Relaxed structures from a DFT study of these cases:
- a 2-atom Ta cluster on Cu(100)
- a single Ta adatom on Cu(100)
- a 3-atom Ta cluster on Cu(100)
- a 4-atom Ta cluster on Cu(100)
- a 5-atom Ta cluster on Cu(100)
- a 6-atom Ta cluster on Cu(100)

They can include metastable forms and reference structures, such as a clean host or a free molecule. Learned potentials proposed many of the starting structures, and made any amorphous part.

A slab (Cu80Ta5), relaxed in RPBE with the first 32 atoms held:
85
Lattice="10.3891 0 0 0 10.3891 0 0 0 26.409" pbc="T T F"
Cu 0 0 2.063
Cu 2.598 0 2.063
Cu 5.194 0 2.063
Cu 7.792 0 2.063
Cu 0 2.598 2.063
Cu 2.598 2.598 2.063
Cu 5.194 2.598 2.063
Cu 7.792 2.598 2.063
Cu 0 5.194 2.063
Cu 2.598 5.194 2.063
Cu 5.194 5.194 2.063
Cu 7.792 5.194 2.063
Cu 0 7.792 2.063
Cu 2.598 7.792 2.063
Cu 5.194 7.792 2.063
Cu 7.792 7.792 2.063
Cu 1.299 1.299 3.9
Cu 3.896 1.299 3.9
Cu 6.493 1.299 3.9
Cu 9.091 1.299 3.9
Cu 1.299 3.896 3.9
Cu 3.896 3.896 3.9
Cu 6.493 3.896 3.9
Cu 9.091 3.896 3.9
Cu 1.299 6.493 3.9
Cu 3.896 6.493 3.9
Cu 6.493 6.493 3.9
Cu 9.091 6.493 3.9
Cu 1.299 9.091 3.9
Cu 3.896 9.091 3.9
Cu 6.493 9.091 3.9
Cu 9.091 9.091 3.9
Cu 5.191 0.001 5.738
Cu 7.786 0.006 5.742
Cu 0 2.597 5.733
Cu 2.598 2.594 5.738
Cu 5.195 2.597 5.737
Cu 7.792 2.601 5.738
Cu 0.008 5.197 5.734
Cu 2.604 5.189 5.743
Cu 5.198 5.194 5.738
Cu 7.798 5.201 5.743
Cu 0 7.792 5.732
Cu 2.595 7.784 5.733
Cu 5.195 7.792 5.733
Cu 7.794 7.8 5.733
Cu 2.591 10.383 5.743
Cu 10.381 10.387 5.733
Cu 1.281 1.292 7.566
Cu 3.887 1.289 7.572
Cu 6.483 1.309 7.577
Cu 9.08 1.315 7.582
Cu 1.309 3.879 7.582
Cu 3.906 3.886 7.577
Cu 6.503 3.905 7.572
Cu 9.109 3.903 7.566
Cu 1.313 6.479 7.581
Cu 3.913 6.483 7.582
Cu 6.5 6.512 7.566
Cu 9.113 6.515 7.567
Cu 1.277 9.069 7.567
Cu 3.89 9.072 7.566
Cu 6.477 9.101 7.582
Cu 9.076 9.105 7.581
Cu 5.194 2.597 9.329
Cu 7.856 5.258 9.338
Cu 2.534 10.326 9.338
Cu 7.765 0.027 9.366
Cu 10.362 0.004 9.368
Cu 2.509 2.537 9.446
Cu 0 2.597 9.385
Cu 7.88 2.658 9.446
Cu 0.028 5.191 9.368
Cu 2.624 5.168 9.365
Cu 5.255 5.283 9.446
Cu 0 7.792 9.359
Cu 2.601 7.764 9.368
Cu 5.195 7.792 9.385
Cu 7.788 7.82 9.368
Cu 5.135 10.301 9.446
Ta 6.36 1.431 11.348
Ta 4.028 3.764 11.347
Ta 3.728 1.13 11.425
Ta 6.662 4.064 11.425
Ta 5.194 2.598 13.336

A slab (Cu80Ta5), relaxed in PBEsol with the first 32 atoms held:
85
Lattice="10.08 0 0 0 10.08 0 0 0 25.623" pbc="T T F"
Cu 0 0 2.002
Cu 2.52 0 2.002
Cu 5.04 0 2.002
Cu 7.56 0 2.002
Cu 0 2.52 2.002
Cu 2.52 2.52 2.002
Cu 5.04 2.52 2.002
Cu 7.56 2.52 2.002
Cu 0 5.04 2.002
Cu 2.52 5.04 2.002
Cu 5.04 5.04 2.002
Cu 7.56 5.04 2.002
Cu 0 7.56 2.002
Cu 2.52 7.56 2.002
Cu 5.04 7.56 2.002
Cu 7.56 7.56 2.002
Cu 1.26 1.26 3.783
Cu 3.78 1.26 3.783
Cu 6.3 1.26 3.783
Cu 8.82 1.26 3.783
Cu 1.26 3.78 3.783
Cu 3.78 3.78 3.783
Cu 6.3 3.78 3.783
Cu 8.82 3.78 3.783
Cu 1.26 6.3 3.783
Cu 3.78 6.3 3.783
Cu 6.3 6.3 3.783
Cu 8.82 6.3 3.783
Cu 1.26 8.82 3.783
Cu 3.78 8.82 3.783
Cu 6.3 8.82 3.783
Cu 8.82 8.82 3.783
Cu 5.036 0.002 5.57
Cu 7.553 0.007 5.572
Cu 0 2.52 5.563
Cu 2.522 2.516 5.569
Cu 5.04 2.52 5.571
Cu 7.558 2.524 5.569
Cu 0.009 5.042 5.562
Cu 2.527 5.033 5.573
Cu 5.044 5.038 5.57
Cu 7.566 5.046 5.573
Cu 0 7.56 5.559
Cu 2.518 7.551 5.562
Cu 5.04 7.56 5.563
Cu 7.562 7.569 5.562
Cu 2.514 10.074 5.573
Cu 10.071 10.078 5.562
Cu 1.239 1.253 7.341
Cu 8.841 3.787 7.341
Cu 6.307 6.322 7.341
Cu 8.846 6.326 7.339
Cu 1.235 8.794 7.339
Cu 3.773 8.799 7.341
Cu 3.769 1.25 7.353
Cu 6.291 1.269 7.357
Cu 8.812 1.274 7.357
Cu 1.268 3.766 7.357
Cu 3.789 3.771 7.357
Cu 6.311 3.79 7.354
Cu 1.273 6.287 7.355
Cu 3.794 6.293 7.357
Cu 6.286 8.828 7.357
Cu 8.807 8.833 7.355
Cu 7.542 0.018 9.09
Cu 10.053 0.003 9.099
Cu 0 2.52 9.12
Cu 5.04 2.52 9.071
Cu 0.027 5.037 9.099
Cu 2.538 5.022 9.09
Cu 7.629 5.109 9.055
Cu 2.523 7.533 9.099
Cu 0 7.56 9.089
Cu 5.04 7.56 9.12
Cu 7.557 7.587 9.099
Cu 2.451 10.011 9.055
Cu 2.435 2.467 9.157
Cu 7.645 2.573 9.157
Cu 5.093 5.125 9.157
Cu 4.987 9.995 9.157
Ta 6.211 1.349 11.024
Ta 3.869 3.691 11.024
Ta 3.589 1.069 11.075
Ta 6.491 3.97 11.075
Ta 5.04 2.52 12.943

A slab (Cu80Ta6), relaxed in r2SCAN+rVV10 with the first 32 atoms held:
86
Lattice="10.0709 0 0 0 10.0709 0 0 0 25.6" pbc="T T F"
Cu 0 0 2
Cu 2.518 0 2
Cu 5.035 0 2
Cu 7.553 0 2
Cu 0 2.518 2
Cu 2.518 2.518 2
Cu 5.035 2.518 2
Cu 7.553 2.518 2
Cu 0 5.035 2
Cu 2.518 5.035 2
Cu 5.035 5.035 2
Cu 7.553 5.035 2
Cu 0 7.553 2
Cu 2.518 7.553 2
Cu 5.035 7.553 2
Cu 7.553 7.553 2
Cu 1.259 1.259 3.78
Cu 3.777 1.259 3.78
Cu 6.294 1.259 3.78
Cu 8.812 1.259 3.78
Cu 1.259 3.777 3.78
Cu 3.777 3.777 3.78
Cu 6.294 3.777 3.78
Cu 8.812 3.777 3.78
Cu 1.259 6.294 3.78
Cu 3.777 6.294 3.78
Cu 6.294 6.294 3.78
Cu 8.812 6.294 3.78
Cu 1.259 8.812 3.78
Cu 3.777 8.812 3.78
Cu 6.294 8.812 3.78
Cu 8.812 8.812 3.78
Cu 5.023 5.031 5.548
Cu 7.565 5.04 5.548
Cu 0.004 0.007 5.581
Cu 7.556 0.003 5.565
Cu 2.51 2.523 5.562
Cu 5.019 2.514 5.565
Cu 7.543 2.53 5.567
Cu 10.06 2.534 5.569
Cu 0.003 5.043 5.567
Cu 2.515 5.028 5.567
Cu 0.008 7.548 5.562
Cu 2.529 7.537 5.569
Cu 5.045 7.541 5.568
Cu 7.569 7.557 5.565
Cu 2.514 10.064 5.581
Cu 5.033 10.068 5.565
Cu 1.254 1.296 7.335
Cu 6.273 1.258 7.337
Cu 8.787 1.286 7.346
Cu 6.243 3.795 7.312
Cu 8.798 3.817 7.344
Cu 3.791 6.254 7.344
Cu 6.345 6.276 7.312
Cu 1.264 8.776 7.335
Cu 3.802 8.785 7.346
Cu 6.316 8.813 7.337
Cu 3.764 1.258 7.351
Cu 3.743 3.743 7.378
Cu 1.245 3.78 7.373
Cu 1.273 6.292 7.373
Cu 8.846 6.328 7.378
Cu 8.825 8.813 7.351
Cu 0.019 0.043 9.037
Cu 7.423 2.611 9.019
Cu 5.166 7.46 9.02
Cu 2.499 10.028 9.037
Cu 5.08 0.037 9.127
Cu 2.514 4.988 9.13
Cu 5.042 5.002 9.093
Cu 0.003 5.083 9.13
Cu 7.547 5.069 9.093
Cu 7.509 10.034 9.127
Cu 2.457 2.507 9.224
Cu 4.966 2.51 9.188
Cu 10 2.627 9.155
Cu 2.588 7.444 9.155
Cu 0.061 7.564 9.224
Cu 7.622 7.561 9.188
Ta 8.495 1.422 10.951
Ta 4.094 8.649 10.951
Ta 3.494 0.957 11.151
Ta 0.94 1.294 11.221
Ta 1.578 8.778 11.222
Ta 9.095 9.114 11.151

A slab (Cu80Ta6), relaxed in r2SCAN+rVV10 with the first 32 atoms held:
86
Lattice="10.0709 0 0 0 10.0709 0 0 0 25.6" pbc="T T F"
Cu 0 0 2
Cu 2.518 0 2
Cu 5.035 0 2
Cu 7.553 0 2
Cu 0 2.518 2
Cu 2.518 2.518 2
Cu 5.035 2.518 2
Cu 7.553 2.518 2
Cu 0 5.035 2
Cu 2.518 5.035 2
Cu 5.035 5.035 2
Cu 7.553 5.035 2
Cu 0 7.553 2
Cu 2.518 7.553 2
Cu 5.035 7.553 2
Cu 7.553 7.553 2
Cu 1.259 1.259 3.78
Cu 3.777 1.259 3.78
Cu 6.294 1.259 3.78
Cu 8.812 1.259 3.78
Cu 1.259 3.777 3.78
Cu 3.777 3.777 3.78
Cu 6.294 3.777 3.78
Cu 8.812 3.777 3.78
Cu 1.259 6.294 3.78
Cu 3.777 6.294 3.78
Cu 6.294 6.294 3.78
Cu 8.812 6.294 3.78
Cu 1.259 8.812 3.78
Cu 3.777 8.812 3.78
Cu 6.294 8.812 3.78
Cu 8.812 8.812 3.78
Cu 5.046 2.528 5.541
Cu 4.986 0.023 5.561
Cu 7.538 0.026 5.572
Cu 0.018 2.487 5.558
Cu 2.541 2.469 5.561
Cu 7.557 2.528 5.559
Cu 0.03 5.03 5.572
Cu 2.544 5.021 5.572
Cu 5.046 5.04 5.56
Cu 7.567 5.049 5.563
Cu 0.004 7.557 5.564
Cu 2.506 7.551 5.579
Cu 5.005 7.572 5.558
Cu 7.547 7.583 5.571
Cu 2.491 10.044 5.595
Cu 10.069 10.059 5.579
Cu 6.258 1.337 7.332
Cu 1.342 3.677 7.294
Cu 3.854 3.74 7.332
Cu 8.853 3.752 7.302
Cu 6.27 6.336 7.302
Cu 8.845 6.327 7.302
Cu 6.195 8.896 7.294
Cu 1.233 1.189 7.407
Cu 3.755 1.238 7.392
Cu 8.81 1.28 7.363
Cu 6.33 3.813 7.354
Cu 1.289 6.285 7.352
Cu 3.798 6.292 7.363
Cu 1.19 8.743 7.437
Cu 3.707 8.786 7.407
Cu 8.803 8.843 7.352
Cu 0.186 4.862 8.948
Cu 7.38 7.739 8.948
Cu 7.643 5.125 8.995
Cu 4.992 0.002 9.129
Cu 7.447 0.186 9.057
Cu 2.52 2.474 9.129
Cu 5.058 2.54 9.115
Cu 2.704 4.928 9.057
Cu 10.064 2.452 9.206
Cu 7.596 2.659 9.185
Cu 5.176 5.078 9.186
Cu 2.468 7.466 9.201
Cu 4.969 7.546 9.206
Cu 2.467 10.02 9.184
Cu 9.984 10.022 9.201
Cu 9.709 7.191 9.456
Ta 1.406 5.9 11.033
Ta 8.417 8.959 11.033
Ta 9.041 4.647 11.098
Ta 7.165 6.523 11.098
Ta 1.097 8.65 11.075
Ta 9.492 6.975 12.326

A slab (Cu80Ta6), relaxed in r2SCAN+rVV10 with the first 32 atoms held:
86
Lattice="10.0709 0 0 0 10.0709 0 0 0 25.6" pbc="T T F"
Cu 0 0 2
Cu 2.518 0 2
Cu 5.035 0 2
Cu 7.553 0 2
Cu 0 2.518 2
Cu 2.518 2.518 2
Cu 5.035 2.518 2
Cu 7.553 2.518 2
Cu 0 5.035 2
Cu 2.518 5.035 2
Cu 5.035 5.035 2
Cu 7.553 5.035 2
Cu 0 7.553 2
Cu 2.518 7.553 2
Cu 5.035 7.553 2
Cu 7.553 7.553 2
Cu 1.259 1.259 3.78
Cu 3.777 1.259 3.78
Cu 6.294 1.259 3.78
Cu 8.812 1.259 3.78
Cu 1.259 3.777 3.78
Cu 3.777 3.777 3.78
Cu 6.294 3.777 3.78
Cu 8.812 3.777 3.78
Cu 1.259 6.294 3.78
Cu 3.777 6.294 3.78
Cu 6.294 6.294 3.78
Cu 8.812 6.294 3.78
Cu 1.259 8.812 3.78
Cu 3.777 8.812 3.78
Cu 6.294 8.812 3.78
Cu 8.812 8.812 3.78
Cu 0.011 0.001 5.548
Cu 2.531 10.067 5.545
Cu 7.553 0 5.554
Cu 0.009 2.526 5.572
Cu 2.525 2.521 5.57
Cu 5.023 2.509 5.564
Cu 7.55 2.519 5.573
Cu 0.004 5.041 5.568
Cu 2.519 5.04 5.565
Cu 5.014 5.037 5.56
Cu 7.55 5.036 5.572
Cu 2.523 7.547 5.575
Cu 0.012 7.552 5.576
Cu 5.023 7.554 5.573
Cu 7.545 7.555 5.57
Cu 5.032 10.063 5.566
Cu 1.294 1.241 7.324
Cu 6.284 1.231 7.335
Cu 8.824 1.245 7.323
Cu 6.241 3.773 7.312
Cu 6.252 6.295 7.328
Cu 1.292 8.84 7.326
Cu 8.818 8.842 7.324
Cu 3.775 1.254 7.366
Cu 1.279 3.81 7.356
Cu 3.765 3.784 7.379
Cu 8.825 3.797 7.359
Cu 1.263 6.264 7.393
Cu 3.762 6.271 7.394
Cu 8.818 6.293 7.351
Cu 3.782 8.802 7.374
Cu 6.292 8.821 7.355
Cu 0.108 2.463 8.996
Cu 7.507 2.469 9.013
Cu 0.092 7.67 9.017
Cu 5.019 2.502 9.126
Cu 7.449 5.011 9.051
Cu 2.529 7.523 9.137
Cu 5.03 7.555 9.139
Cu 7.549 7.585 9.053
Cu 2.505 10.061 9.103
Cu 5.035 10.068 9.115
Cu 10.051 0.027 9.17
Cu 2.559 2.51 9.165
Cu 2.496 5.005 9.243
Cu 4.974 5.032 9.213
Cu 7.575 10.07 9.178
Ta 9.908 5.095 9.599
Cu 1.279 3.615 10.995
Ta 8.855 2.697 11.072
Ta 6.418 3.738 11.123
Ta 6.481 6.278 11.127
Ta 8.906 7.269 11.114
Ta 8.691 4.94 12.123

A slab (Cu80Ta6), relaxed in RPBE with the first 32 atoms held:
86
Lattice="10.3891 0 0 0 10.3891 0 0 0 26.409" pbc="T T F"
Cu 0 0 2.063
Cu 2.598 0 2.063
Cu 5.194 0 2.063
Cu 7.792 0 2.063
Cu 0 2.598 2.063
Cu 2.598 2.598 2.063
Cu 5.194 2.598 2.063
Cu 7.792 2.598 2.063
Cu 0 5.194 2.063
Cu 2.598 5.194 2.063
Cu 5.194 5.194 2.063
Cu 7.792 5.194 2.063
Cu 0 7.792 2.063
Cu 2.598 7.792 2.063
Cu 5.194 7.792 2.063
Cu 7.792 7.792 2.063
Cu 1.299 1.299 3.9
Cu 3.896 1.299 3.9
Cu 6.493 1.299 3.9
Cu 9.091 1.299 3.9
Cu 1.299 3.896 3.9
Cu 3.896 3.896 3.9
Cu 6.493 3.896 3.9
Cu 9.091 3.896 3.9
Cu 1.299 6.493 3.9
Cu 3.896 6.493 3.9
Cu 6.493 6.493 3.9
Cu 9.091 6.493 3.9
Cu 1.299 9.091 3.9
Cu 3.896 9.091 3.9
Cu 6.493 9.091 3.9
Cu 9.091 9.091 3.9
Cu 0.002 0.007 5.749
Cu 7.791 0.004 5.736
Cu 2.593 2.603 5.732
Cu 5.182 2.593 5.738
Cu 7.782 2.61 5.74
Cu 10.379 2.616 5.739
Cu 0.003 5.203 5.739
Cu 2.595 5.187 5.739
Cu 5.184 5.189 5.722
Cu 7.803 5.2 5.722
Cu 0.005 7.786 5.732
Cu 2.607 7.773 5.739
Cu 5.205 7.779 5.74
Cu 7.805 7.797 5.738
Cu 2.596 10.382 5.749
Cu 5.195 10.386 5.737
Cu 6.445 3.908 7.542
Cu 6.542 6.482 7.542
Cu 1.298 1.335 7.551
Cu 3.887 1.292 7.571
Cu 6.472 1.292 7.574
Cu 9.067 1.328 7.563
Cu 1.286 3.893 7.599
Cu 3.863 3.855 7.604
Cu 9.081 3.935 7.568
Cu 1.312 6.496 7.599
Cu 3.906 6.455 7.568
Cu 9.124 6.534 7.604
Cu 1.3 9.055 7.551
Cu 3.919 9.062 7.563
Cu 6.514 9.098 7.573
Cu 9.1 9.097 7.571
Cu 0.02 0.047 9.297
Cu 7.671 2.689 9.297
Cu 5.316 7.7 9.296
Cu 2.578 10.342 9.297
Cu 5.234 0.032 9.426
Cu 10.325 2.712 9.44
Cu 2.595 5.141 9.388
Cu 0.003 5.249 9.388
Cu 5.201 5.16 9.354
Cu 7.786 5.23 9.355
Cu 2.662 7.677 9.44
Cu 7.752 10.357 9.426
Cu 2.54 2.574 9.515
Cu 5.12 2.579 9.471
Cu 0.057 7.815 9.514
Cu 7.866 7.811 9.47
Ta 8.815 1.462 11.26
Ta 4.172 8.926 11.259
Ta 3.565 0.942 11.469
Ta 0.977 1.302 11.518
Ta 1.621 9.086 11.518
Ta 9.423 9.447 11.469

A slab (Cu80Ta6), relaxed in PBEsol with the first 32 atoms held:
86
Lattice="10.08 0 0 0 10.08 0 0 0 25.623" pbc="T T F"
Cu 0 0 2.002
Cu 2.52 0 2.002
Cu 5.04 0 2.002
Cu 7.56 0 2.002
Cu 0 2.52 2.002
Cu 2.52 2.52 2.002
Cu 5.04 2.52 2.002
Cu 7.56 2.52 2.002
Cu 0 5.04 2.002
Cu 2.52 5.04 2.002
Cu 5.04 5.04 2.002
Cu 7.56 5.04 2.002
Cu 0 7.56 2.002
Cu 2.52 7.56 2.002
Cu 5.04 7.56 2.002
Cu 7.56 7.56 2.002
Cu 1.26 1.26 3.783
Cu 3.78 1.26 3.783
Cu 6.3 1.26 3.783
Cu 8.82 1.26 3.783
Cu 1.26 3.78 3.783
Cu 3.78 3.78 3.783
Cu 6.3 3.78 3.783
Cu 8.82 3.78 3.783
Cu 1.26 6.3 3.783
Cu 3.78 6.3 3.783
Cu 6.3 6.3 3.783
Cu 8.82 6.3 3.783
Cu 1.26 8.82 3.783
Cu 3.78 8.82 3.783
Cu 6.3 8.82 3.783
Cu 8.82 8.82 3.783
Cu 0.003 0.006 5.583
Cu 7.562 0.003 5.567
Cu 2.513 2.525 5.564
Cu 5.024 2.516 5.567
Cu 7.55 2.532 5.569
Cu 10.069 2.536 5.571
Cu 0.003 5.047 5.57
Cu 2.517 5.033 5.57
Cu 5.028 5.035 5.551
Cu 7.572 5.045 5.551
Cu 2.531 7.544 5.571
Cu 5.051 7.549 5.569
Cu 0.008 7.555 5.564
Cu 7.576 7.564 5.567
Cu 2.517 10.074 5.583
Cu 5.038 10.077 5.567
Cu 1.255 1.297 7.338
Cu 6.277 1.259 7.342
Cu 8.793 1.288 7.346
Cu 6.249 3.796 7.315
Cu 8.805 3.818 7.344
Cu 3.795 6.262 7.345
Cu 6.351 6.284 7.315
Cu 1.265 8.784 7.338
Cu 3.807 8.792 7.346
Cu 6.323 8.822 7.342
Cu 3.768 1.259 7.353
Cu 3.746 3.746 7.38
Cu 1.245 3.781 7.375
Cu 1.275 6.299 7.375
Cu 8.854 6.334 7.379
Cu 8.832 8.821 7.353
Cu 0.016 0.044 9.036
Cu 7.429 2.613 9.024
Cu 5.171 7.467 9.025
Cu 2.504 10.036 9.036
Cu 5.083 0.034 9.133
Cu 2.517 4.994 9.124
Cu 5.046 5.008 9.089
Cu 0.003 5.087 9.124
Cu 7.554 5.072 9.089
Cu 7.517 10.046 9.134
Cu 2.457 2.511 9.227
Cu 4.968 2.513 9.189
Cu 10.004 2.63 9.158
Cu 2.596 7.45 9.158
Cu 0.063 7.57 9.227
Cu 7.632 7.567 9.189
Ta 8.504 1.427 10.951
Ta 4.096 8.653 10.951
Ta 3.493 0.955 11.137
Ta 9.107 9.125 11.137
Ta 0.938 1.282 11.203
Ta 1.582 8.798 11.203

A slab (Cu80Ta6), relaxed in RPBE with the first 32 atoms held:
86
Lattice="10.3891 0 0 0 10.3891 0 0 0 26.409" pbc="T T F"
Cu 0 0 2.063
Cu 2.598 0 2.063
Cu 5.194 0 2.063
Cu 7.792 0 2.063
Cu 0 2.598 2.063
Cu 2.598 2.598 2.063
Cu 5.194 2.598 2.063
Cu 7.792 2.598 2.063
Cu 0 5.194 2.063
Cu 2.598 5.194 2.063
Cu 5.194 5.194 2.063
Cu 7.792 5.194 2.063
Cu 0 7.792 2.063
Cu 2.598 7.792 2.063
Cu 5.194 7.792 2.063
Cu 7.792 7.792 2.063
Cu 1.299 1.299 3.9
Cu 3.896 1.299 3.9
Cu 6.493 1.299 3.9
Cu 9.091 1.299 3.9
Cu 1.299 3.896 3.9
Cu 3.896 3.896 3.9
Cu 6.493 3.896 3.9
Cu 9.091 3.896 3.9
Cu 1.299 6.493 3.9
Cu 3.896 6.493 3.9
Cu 6.493 6.493 3.9
Cu 9.091 6.493 3.9
Cu 1.299 9.091 3.9
Cu 3.896 9.091 3.9
Cu 6.493 9.091 3.9
Cu 9.091 9.091 3.9
Cu 5.145 0.024 5.735
Cu 7.777 0.028 5.742
Cu 2.621 2.548 5.734
Cu 0.019 2.565 5.73
Cu 5.204 2.607 5.717
Cu 7.797 2.606 5.732
Cu 0.032 5.189 5.74
Cu 2.625 5.18 5.743
Cu 5.203 5.2 5.732
Cu 7.805 5.208 5.731
Cu 0.007 7.798 5.735
Cu 5.162 7.811 5.73
Cu 7.786 7.824 5.74
Cu 2.586 7.79 5.753
Cu 2.571 10.363 5.767
Cu 10.387 10.377 5.753
Cu 1.385 3.796 7.515
Cu 9.137 3.877 7.521
Cu 6.474 6.54 7.522
Cu 9.124 6.527 7.515
Cu 6.394 9.177 7.516
Cu 1.27 1.225 7.639
Cu 3.87 1.273 7.62
Cu 9.089 1.319 7.592
Cu 6.463 1.375 7.562
Cu 3.972 3.866 7.561
Cu 6.534 3.938 7.572
Cu 1.326 6.481 7.575
Cu 3.917 6.492 7.592
Cu 3.823 9.062 7.639
Cu 9.079 9.118 7.575
Cu 1.228 9.019 7.662
Cu 0.202 5.004 9.227
Cu 7.604 7.993 9.228
Cu 7.694 0.189 9.346
Cu 2.786 5.096 9.344
Cu 7.895 5.299 9.276
Cu 5.154 0.006 9.392
Cu 2.601 2.556 9.392
Cu 5.215 2.62 9.375
Cu 7.83 2.764 9.443
Cu 5.359 5.236 9.445
Cu 10.377 2.529 9.483
Cu 2.548 7.695 9.491
Cu 5.13 7.782 9.482
Cu 2.53 10.322 9.469
Cu 10.293 10.338 9.491
Cu 9.966 7.367 9.77
Ta 9.34 4.852 11.431
Ta 1.402 6.111 11.354
Ta 7.452 6.741 11.432
Ta 1.081 8.87 11.379
Ta 8.712 9.192 11.355
Ta 9.792 7.192 12.685

A slab (Cu80Ta6), relaxed in PBEsol with the first 32 atoms held:
86
Lattice="10.08 0 0 0 10.08 0 0 0 25.623" pbc="T T F"
Cu 0 0 2.002
Cu 2.52 0 2.002
Cu 5.04 0 2.002
Cu 7.56 0 2.002
Cu 0 2.52 2.002
Cu 2.52 2.52 2.002
Cu 5.04 2.52 2.002
Cu 7.56 2.52 2.002
Cu 0 5.04 2.002
Cu 2.52 5.04 2.002
Cu 5.04 5.04 2.002
Cu 7.56 5.04 2.002
Cu 0 7.56 2.002
Cu 2.52 7.56 2.002
Cu 5.04 7.56 2.002
Cu 7.56 7.56 2.002
Cu 1.26 1.26 3.783
Cu 3.78 1.26 3.783
Cu 6.3 1.26 3.783
Cu 8.82 1.26 3.783
Cu 1.26 3.78 3.783
Cu 3.78 3.78 3.783
Cu 6.3 3.78 3.783
Cu 8.82 3.78 3.783
Cu 1.26 6.3 3.783
Cu 3.78 6.3 3.783
Cu 6.3 6.3 3.783
Cu 8.82 6.3 3.783
Cu 1.26 8.82 3.783
Cu 3.78 8.82 3.783
Cu 6.3 8.82 3.783
Cu 8.82 8.82 3.783
Cu 5.05 2.53 5.545
Cu 4.992 0.022 5.564
Cu 7.546 0.026 5.574
Cu 0.018 2.49 5.56
Cu 2.542 2.472 5.563
Cu 7.564 2.53 5.561
Cu 0.03 5.034 5.573
Cu 2.546 5.026 5.574
Cu 5.05 5.044 5.562
Cu 7.573 5.053 5.564
Cu 0.005 7.565 5.566
Cu 2.509 7.558 5.581
Cu 5.01 7.578 5.56
Cu 7.554 7.59 5.573
Cu 2.494 10.053 5.598
Cu 10.078 10.069 5.581
Cu 6.265 1.336 7.335
Cu 1.342 3.682 7.296
Cu 3.856 3.745 7.335
Cu 8.86 3.755 7.304
Cu 6.275 6.34 7.304
Cu 8.852 6.333 7.301
Cu 6.202 8.902 7.296
Cu 1.234 1.191 7.411
Cu 3.758 1.238 7.392
Cu 8.818 1.283 7.368
Cu 6.336 3.816 7.356
Cu 1.291 6.291 7.353
Cu 3.803 6.298 7.368
Cu 1.192 8.752 7.44
Cu 3.711 8.794 7.411
Cu 8.811 8.851 7.353
Cu 0.181 4.869 8.948
Cu 7.389 7.742 8.948
Cu 7.648 5.128 8.997
Cu 4.996 0.003 9.125
Cu 7.453 0.184 9.06
Cu 2.523 2.476 9.125
Cu 5.061 2.541 9.111
Cu 2.704 4.933 9.06
Cu 10.075 2.456 9.213
Cu 7.601 2.662 9.185
Cu 5.181 5.081 9.185
Cu 2.477 7.471 9.204
Cu 4.976 7.555 9.213
Cu 2.468 10.028 9.187
Cu 9.992 10.037 9.205
Cu 9.721 7.201 9.45
Ta 1.396 5.906 11.021
Ta 8.426 8.956 11.021
Ta 9.047 4.652 11.093
Ta 7.172 6.527 11.094
Ta 1.09 8.649 11.059
Ta 9.499 6.979 12.305
